Relaxed surfaces of V2Se (P4/nmm)

Miller indices refer to the conventional cell with roughly a = 3.2 Å, c = 10.0 Å. A slab's termination, or an adsorbate's site, needn't be the most stable one. Unless it was free, the lattice is the bulk crystal's, which may come from another functional.

A (001) slab (4 Se and 8 V atoms), relaxed in RPBE:
12
Lattice="3.1409 0 0 0 3.1409 0 0 0 30.9261" pbc="T T F"
Se 2.356 2.356 6.137
V 0.785 0.785 7.369
V 2.356 2.356 8.83
V 0.785 0.785 10.236
V 2.356 2.356 11.698
Se 0.785 0.785 12.929
Se 2.356 2.356 17.997
V 0.785 0.785 19.228
V 2.356 2.356 20.69
V 0.785 0.785 22.096
V 2.356 2.356 23.558
Se 0.785 0.785 24.789

A (001) slab with N added as an adsorbate (1 N, 16 Se and 32 V atoms, net moment 2.1 μB), relaxed in RPBE with the first 36 atoms held:
49
Lattice="6.2818 0 0 0 6.2818 0 0 0 30.9261" pbc="T T F"
Se 2.356 2.356 4.887
Se 5.497 2.356 4.887
Se 2.356 5.497 4.887
Se 5.497 5.497 4.887
V 0.785 0.785 6.119
V 3.926 0.785 6.119
V 0.785 3.926 6.119
V 3.926 3.926 6.119
V 2.356 2.356 7.58
V 5.497 2.356 7.58
V 2.356 5.497 7.58
V 5.497 5.497 7.58
V 0.785 0.785 8.986
V 3.926 0.785 8.986
V 0.785 3.926 8.986
V 3.926 3.926 8.986
V 2.356 2.356 10.448
V 5.497 2.356 10.448
V 2.356 5.497 10.448
V 5.497 5.497 10.448
Se 0.785 0.785 11.679
Se 3.926 0.785 11.679
Se 0.785 3.926 11.679
Se 3.926 3.926 11.679
Se 2.356 2.356 16.747
Se 5.497 2.356 16.747
Se 2.356 5.497 16.747
Se 5.497 5.497 16.747
V 0.785 0.785 17.978
V 3.926 0.785 17.978
V 0.785 3.926 17.978
V 3.926 3.926 17.978
V 2.356 2.356 19.44
V 5.497 2.356 19.44
V 2.356 5.497 19.44
V 5.497 5.497 19.44
V 0.799 0.799 20.861
V 3.913 0.799 20.861
V 0.799 3.913 20.861
V 3.912 3.912 20.861
V 5.496 5.496 22.133
V 5.497 2.356 22.34
V 2.356 5.497 22.34
V 2.355 2.355 22.544
Se 0.689 0.689 23.565
Se 4.023 0.689 23.565
Se 0.689 4.023 23.565
Se 4.022 4.022 23.565
N 2.352 2.352 24.248

A (001) slab with H added as an adsorbate (1 H, 16 Se and 32 V atoms, net moment 2.6 μB), relaxed in RPBE with the first 36 atoms held:
49
Lattice="6.2818 0 0 0 6.2818 0 0 0 30.9261" pbc="T T F"
Se 2.356 2.356 4.887
Se 5.497 2.356 4.887
Se 2.356 5.497 4.887
Se 5.497 5.497 4.887
V 0.785 0.785 6.119
V 3.926 0.785 6.119
V 0.785 3.926 6.119
V 3.926 3.926 6.119
V 2.356 2.356 7.58
V 5.497 2.356 7.58
V 2.356 5.497 7.58
V 5.497 5.497 7.58
V 0.785 0.785 8.986
V 3.926 0.785 8.986
V 0.785 3.926 8.986
V 3.926 3.926 8.986
V 2.356 2.356 10.448
V 5.497 2.356 10.448
V 2.356 5.497 10.448
V 5.497 5.497 10.448
Se 0.785 0.785 11.679
Se 3.926 0.785 11.679
Se 0.785 3.926 11.679
Se 3.926 3.926 11.679
Se 2.356 2.356 16.747
Se 5.497 2.356 16.747
Se 2.356 5.497 16.747
Se 5.497 5.497 16.747
V 0.785 0.785 17.978
V 3.926 0.785 17.978
V 0.785 3.926 17.978
V 3.926 3.926 17.978
V 2.356 2.356 19.44
V 5.497 2.356 19.44
V 2.356 5.497 19.44
V 5.497 5.497 19.44
V 0.788 0.788 20.848
V 3.923 0.788 20.848
V 0.788 3.923 20.848
V 3.923 3.923 20.848
V 5.497 5.497 22.237
V 5.497 2.356 22.328
V 2.356 5.497 22.328
V 2.356 2.356 22.471
Se 0.757 0.757 23.535
Se 3.954 0.757 23.535
Se 0.757 3.954 23.535
Se 3.954 3.954 23.535
H 2.356 2.356 24.147

A (001) slab with OH added as an adsorbate (1 H, 1 O, 16 Se and 32 V atoms, net moment 1.8 μB), relaxed in RPBE with the first 36 atoms held:
50
Lattice="6.2818 0 0 0 6.2818 0 0 0 30.9261" pbc="T T F"
Se 2.356 2.356 4.887
Se 5.497 2.356 4.887
Se 2.356 5.497 4.887
Se 5.497 5.497 4.887
V 0.785 0.785 6.119
V 3.926 0.785 6.119
V 0.785 3.926 6.119
V 3.926 3.926 6.119
V 2.356 2.356 7.58
V 5.497 2.356 7.58
V 2.356 5.497 7.58
V 5.497 5.497 7.58
V 0.785 0.785 8.986
V 3.926 0.785 8.986
V 0.785 3.926 8.986
V 3.926 3.926 8.986
V 2.356 2.356 10.448
V 5.497 2.356 10.448
V 2.356 5.497 10.448
V 5.497 5.497 10.448
Se 0.785 0.785 11.679
Se 3.926 0.785 11.679
Se 0.785 3.926 11.679
Se 3.926 3.926 11.679
Se 2.356 2.356 16.747
Se 5.497 2.356 16.747
Se 2.356 5.497 16.747
Se 5.497 5.497 16.747
V 0.785 0.785 17.978
V 3.926 0.785 17.978
V 0.785 3.926 17.978
V 3.926 3.926 17.978
V 2.356 2.356 19.44
V 5.497 2.356 19.44
V 2.356 5.497 19.44
V 5.497 5.497 19.44
V 0.803 0.803 20.843
V 3.912 0.799 20.848
V 0.799 3.912 20.848
V 3.909 3.909 20.843
V 5.498 5.499 22.204
V 5.5 2.354 22.327
V 2.353 5.501 22.326
V 2.358 2.36 22.569
Se 0.721 0.722 23.505
Se 3.964 0.745 23.541
Se 0.744 3.964 23.54
Se 3.988 3.989 23.5
O 2.258 2.251 24.902
H 2.835 2.865 25.389

A (001) slab with H added as an adsorbate (1 H, 16 Se and 32 V atoms, net moment 0.2 μB), relaxed in r2SCAN with the first 24 atoms held:
49
Lattice="6.2818 0 0 0 6.2818 0 0 0 30.8766" pbc="T T F"
Se 2.356 2.356 5.869
Se 5.497 2.356 5.869
Se 2.356 5.497 5.869
Se 5.497 5.497 5.869
V 0.785 0.785 7.052
V 3.926 0.785 7.052
V 0.785 3.926 7.052
V 3.926 3.926 7.052
V 2.356 2.356 8.516
V 5.497 2.356 8.516
V 2.356 5.497 8.516
V 5.497 5.497 8.516
V 0.785 0.785 9.908
V 3.926 0.785 9.908
V 0.785 3.926 9.908
V 3.926 3.926 9.908
V 2.356 2.356 11.374
V 5.497 2.356 11.374
V 2.356 5.497 11.374
V 5.497 5.497 11.374
Se 0.785 0.785 12.555
Se 3.926 0.785 12.555
Se 0.785 3.926 12.555
Se 3.926 3.926 12.555
Se 2.356 2.356 15.836
Se 5.497 2.356 15.815
Se 2.356 5.497 15.815
Se 5.497 5.497 15.784
V 0.778 0.778 16.994
V 3.933 0.778 16.994
V 0.778 3.933 16.994
V 3.933 3.933 16.994
V 5.497 5.497 18.427
V 2.356 2.356 18.489
V 5.497 2.356 18.464
V 2.356 5.497 18.464
V 0.782 0.782 19.848
V 3.929 0.782 19.848
V 0.782 3.929 19.848
V 3.929 3.929 19.848
V 5.497 2.356 21.325
V 2.356 5.497 21.325
V 5.497 5.497 21.251
V 2.356 2.356 21.451
Se 0.761 0.761 22.488
Se 3.95 0.761 22.488
Se 0.761 3.95 22.488
Se 3.95 3.95 22.488
H 2.356 2.356 23.1
